Relaxed point defects in Pd13Mg3Si2 (P4/mmm)

Each is one defect in a periodic cell, named by the atoms that it adds and removes. Nearby atoms may have rearranged, and its site needn't be the most stable one. Unless it was free, the lattice is the bulk crystal's, which may come from another functional.

One interstitial H atom (HMg12Pd52Si8), relaxed in PBEsol with the lattice free:
73
Lattice="7.8361 0 0 7.8361 7.8361 0 -19.5902 -19.5902 17.6152" pbc="T T T"
Pd 0.014 -0.016 1.938
Pd 3.932 3.902 1.938
Pd 7.85 3.902 1.93
Mg -1.942 -1.979 1.975
Mg 1.969 -1.979 1.975
Pd 3.932 -0.016 1.953
Mg 1.969 1.947 1.975
Mg 5.894 1.947 1.975
Pd -1.944 -3.934 3.956
Pd 1.972 -3.934 3.956
Pd 0.014 -1.976 3.956
Pd 3.932 -1.976 3.958
Pd 1.972 -0.016 3.958
Pd 5.891 -0.016 3.958
Pd 3.932 1.943 3.958
Pd 7.85 1.944 3.956
Si -3.904 -3.934 5.372
Si 0.014 -3.934 5.372
Si 0.014 -0.016 5.372
Si 3.932 -0.016 5.373
Pd -3.904 -5.893 6.785
Pd 0.014 -5.894 6.784
Pd -1.946 -3.934 6.784
Pd 1.973 -3.934 6.784
Pd 0.014 -1.975 6.784
Pd 3.932 -1.976 6.785
Pd 1.972 -0.016 6.785
Pd 5.891 -0.016 6.785
Pd -7.822 -7.852 8.788
Pd -3.904 -7.852 8.788
Mg -5.863 -5.893 8.788
Mg -1.945 -5.893 8.788
Pd -3.904 -3.934 8.788
Pd 0.014 -3.934 8.789
Mg -1.945 -1.975 8.788
Mg 1.973 -1.975 8.788
Pd -9.782 -11.77 10.792
Pd -5.863 -11.77 10.792
Pd -7.822 -9.811 10.792
Pd -3.904 -9.812 10.793
Pd -5.864 -7.852 10.793
Pd -1.945 -7.852 10.793
Pd -3.904 -5.893 10.793
Pd 0.014 -5.894 10.792
Si -11.741 -11.77 12.205
Si -7.822 -11.77 12.204
Si -7.822 -7.852 12.205
Si -3.904 -7.852 12.204
Pd -11.741 -13.731 13.62
Pd -7.822 -13.73 13.619
Pd -9.782 -11.77 13.619
Pd -5.863 -11.77 13.619
Pd -7.822 -9.811 13.619
Pd -3.904 -9.81 13.62
Pd -5.862 -7.852 13.62
Pd -1.947 -7.852 13.62
Pd -15.659 -15.688 15.638
Pd -11.741 -15.688 15.647
Mg -13.696 -13.733 15.601
Mg -9.785 -13.733 15.601
Pd -11.741 -11.77 15.638
Pd -7.822 -11.77 15.624
Mg -9.785 -9.808 15.601
Mg -5.86 -9.808 15.601
Pd -15.659 -17.623 17.596
Pd -11.741 -17.645 17.596
Pd -13.697 -15.688 17.596
Pd -9.784 -15.688 17.596
Pd -7.822 -13.754 17.596
Pd -11.741 -13.732 17.596
Pd -9.806 -11.77 17.596
H -7.822 -11.77 17.596
Pd -5.839 -11.77 17.596
